Relaxed structures from a DFT study of SiClI2 adsorbed on Si-terminated Mo3Si(110)

They can include metastable forms and reference structures, such as a clean host or a free molecule. Learned potentials proposed many of the starting structures, and made any amorphous part.

A slab (ClI2Mo48Si25), relaxed in rev-vdW-DF2 with the first 32 atoms held:
76
Lattice="11.9807 0 0 -3.9936 11.2955 0 0 0 22.5" pbc="T T F"
Si 5.99 0 6
Si 9.984 1.412 6
Si 1.997 2.824 6
Si 5.99 4.236 6
Si -1.997 5.648 6
Si 1.997 7.06 6
Si 5.99 8.472 6
Si -1.997 9.884 6
Mo 0.499 0.706 6.865
Mo 3.494 0.706 6.865
Mo -0.499 3.53 6.865
Mo 8.486 3.53 6.865
Mo 4.493 6.354 6.865
Mo 7.488 6.354 6.865
Mo 0.499 9.178 6.865
Mo 3.494 9.178 6.865
Mo 7.987 0.706 7.729
Mo 5.99 2.118 7.729
Mo 3.994 3.53 7.729
Mo 1.997 4.942 7.729
Mo 0 6.354 7.729
Mo -1.997 7.766 7.729
Mo 7.987 9.178 7.729
Mo 5.99 10.589 7.729
Mo 1.498 2.118 8.594
Mo 10.483 2.118 8.594
Mo 6.489 4.942 8.594
Mo 9.485 4.942 8.594
Mo 2.496 7.766 8.594
Mo 5.491 7.766 8.594
Mo -1.498 10.589 8.594
Mo 1.498 10.589 8.594
Si 0.001 0.018 9.442
Si 3.997 1.411 9.447
Si 8.001 2.844 9.437
Si -0.002 4.221 9.436
Si 4.011 5.655 9.442
Si 7.974 7.053 9.436
Si 0.005 8.479 9.425
Si 3.992 9.886 9.447
Mo 9.405 0.644 10.329
Mo 6.55 0.792 10.28
Mo 5.459 3.434 10.329
Mo 2.585 3.595 10.323
Mo 1.441 6.263 10.316
Mo -1.435 6.442 10.316
Mo -2.562 9.094 10.316
Mo 6.521 9.283 10.323
Mo 1.995 9.162 11.142
Mo -0.014 10.582 11.142
Mo 1.998 0.709 11.163
Mo 0.006 2.129 11.16
Mo 9.996 3.548 11.158
Mo 8 4.96 11.158
Mo 5.998 6.363 11.16
Mo 3.996 7.768 11.163
Mo 0.464 4.885 12.114
Mo 3.569 5.023 12.093
Mo 8.445 7.713 12.114
Mo -0.453 7.831 12.097
Mo 7.539 10.687 12.093
Mo 4.415 1.992 12.215
Mo 7.559 2.218 12.196
Mo 4.401 10.474 12.215
Si 6.022 0.045 12.579
Si 9.941 1.358 12.691
Si 2.042 2.909 12.692
Si 5.954 4.177 12.691
Si -1.949 5.715 12.693
Si 1.959 6.995 12.687
Si 6.056 8.543 12.692
Si -2.045 9.827 12.687
Si 7.266 1.805 14.608
I 4.645 1.71 15.157
I 4.057 10.597 15.157
Cl 8.018 2.867 16.244

A slab (ClI2Mo48Si25), relaxed in rev-vdW-DF2 with the first 32 atoms held:
76
Lattice="11.9807 0 0 -3.9936 11.2955 0 0 0 22.5" pbc="T T F"
Si 5.99 0 6
Si 9.984 1.412 6
Si 1.997 2.824 6
Si 5.99 4.236 6
Si -1.997 5.648 6
Si 1.997 7.06 6
Si 5.99 8.472 6
Si -1.997 9.884 6
Mo 0.499 0.706 6.865
Mo 3.494 0.706 6.865
Mo -0.499 3.53 6.865
Mo 8.486 3.53 6.865
Mo 4.493 6.354 6.865
Mo 7.488 6.354 6.865
Mo 0.499 9.178 6.865
Mo 3.494 9.178 6.865
Mo 7.987 0.706 7.729
Mo 5.99 2.118 7.729
Mo 3.994 3.53 7.729
Mo 1.997 4.942 7.729
Mo 0 6.354 7.729
Mo -1.997 7.766 7.729
Mo 7.987 9.178 7.729
Mo 5.99 10.589 7.729
Mo 1.498 2.118 8.594
Mo 10.483 2.118 8.594
Mo 6.489 4.942 8.594
Mo 9.485 4.942 8.594
Mo 2.496 7.766 8.594
Mo 5.491 7.766 8.594
Mo -1.498 10.589 8.594
Mo 1.498 10.589 8.594
Si 0.015 0.009 9.44
Si 3.978 1.402 9.443
Si 7.993 2.834 9.431
Si -0.008 4.228 9.438
Si 3.998 5.658 9.44
Si 7.986 7.045 9.441
Si 0.004 8.476 9.447
Si 3.984 9.874 9.434
Mo 9.424 0.618 10.319
Mo 6.546 0.791 10.318
Mo 5.425 3.444 10.317
Mo 2.529 3.623 10.319
Mo 1.423 6.288 10.298
Mo -1.42 6.424 10.321
Mo -2.528 9.078 10.321
Mo 6.555 9.264 10.314
Mo 9.979 3.518 11.147
Mo 4.002 7.776 11.15
Mo 1.995 0.709 11.168
Mo -0.01 2.11 11.162
Mo 7.983 4.93 11.152
Mo 5.992 6.352 11.156
Mo 1.994 9.181 11.161
Mo 0.002 10.594 11.169
Mo 4.437 2.065 12.115
Mo 7.532 2.179 12.106
Mo 3.554 5.018 12.083
Mo 8.433 7.674 12.088
Mo 4.448 10.527 12.102
Mo 7.527 10.643 12.116
Mo 0.413 4.845 12.208
Mo -0.411 7.88 12.211
Si 1.978 6.972 12.642
Si 6.031 0.067 12.691
Si 9.941 1.355 12.697
Si 2.03 2.901 12.704
Si 5.947 4.171 12.689
Si -1.974 5.697 12.677
Si 6.039 8.531 12.685
Si -2.06 9.819 12.689
Si 0.373 5.171 14.681
I -0.174 7.77 15.124
I 10.462 4.061 15.941
Cl 2.025 4.935 15.958

A slab (ClI2Mo48Si25), relaxed in rev-vdW-DF2 with the first 32 atoms held:
76
Lattice="11.9807 0 0 -3.9936 11.2955 0 0 0 22.5" pbc="T T F"
Si 5.99 0 6
Si 9.984 1.412 6
Si 1.997 2.824 6
Si 5.99 4.236 6
Si -1.997 5.648 6
Si 1.997 7.06 6
Si 5.99 8.472 6
Si -1.997 9.884 6
Mo 0.499 0.706 6.865
Mo 3.494 0.706 6.865
Mo -0.499 3.53 6.865
Mo 8.486 3.53 6.865
Mo 4.493 6.354 6.865
Mo 7.488 6.354 6.865
Mo 0.499 9.178 6.865
Mo 3.494 9.178 6.865
Mo 7.987 0.706 7.729
Mo 5.99 2.118 7.729
Mo 3.994 3.53 7.729
Mo 1.997 4.942 7.729
Mo 0 6.354 7.729
Mo -1.997 7.766 7.729
Mo 7.987 9.178 7.729
Mo 5.99 10.589 7.729
Mo 1.498 2.118 8.594
Mo 10.483 2.118 8.594
Mo 6.489 4.942 8.594
Mo 9.485 4.942 8.594
Mo 2.496 7.766 8.594
Mo 5.491 7.766 8.594
Mo -1.498 10.589 8.594
Mo 1.498 10.589 8.594
Si 0.003 0.005 9.447
Si 3.984 1.402 9.434
Si 8.002 2.833 9.44
Si -0.015 4.226 9.443
Si 3.999 5.658 9.431
Si 7.979 7.051 9.438
Si 0.004 8.482 9.439
Si 3.992 9.869 9.441
Mo 9.452 0.606 10.321
Mo 6.555 0.792 10.314
Mo 5.431 3.442 10.319
Mo 2.552 3.614 10.319
Mo 1.432 6.268 10.317
Mo -1.465 6.447 10.319
Mo -2.571 9.112 10.298
Mo 6.567 9.247 10.321
Mo 5.985 6.342 11.147
Mo 0.008 10.599 11.15
Mo 1.994 0.709 11.161
Mo 0.001 2.122 11.169
Mo 9.982 3.533 11.168
Mo 7.977 4.933 11.163
Mo 3.989 7.753 11.152
Mo 1.998 9.176 11.156
Mo 4.448 2.055 12.102
Mo 7.527 2.171 12.116
Mo 0.444 4.888 12.115
Mo 3.538 5.003 12.106
Mo -0.44 7.841 12.083
Mo 4.44 10.498 12.087
Mo 8.4 7.669 12.209
Mo 7.575 10.704 12.209
Si -2.016 9.795 12.643
Si 6.039 0.059 12.685
Si 9.92 1.347 12.688
Si 2.037 2.89 12.691
Si 5.947 4.178 12.696
Si -1.963 5.725 12.704
Si 1.953 6.995 12.689
Si 6.012 8.52 12.677
Si 8.348 8.002 14.68
I 7.813 10.601 15.12
I 6.431 6.919 15.927
Cl -1.992 7.745 15.969
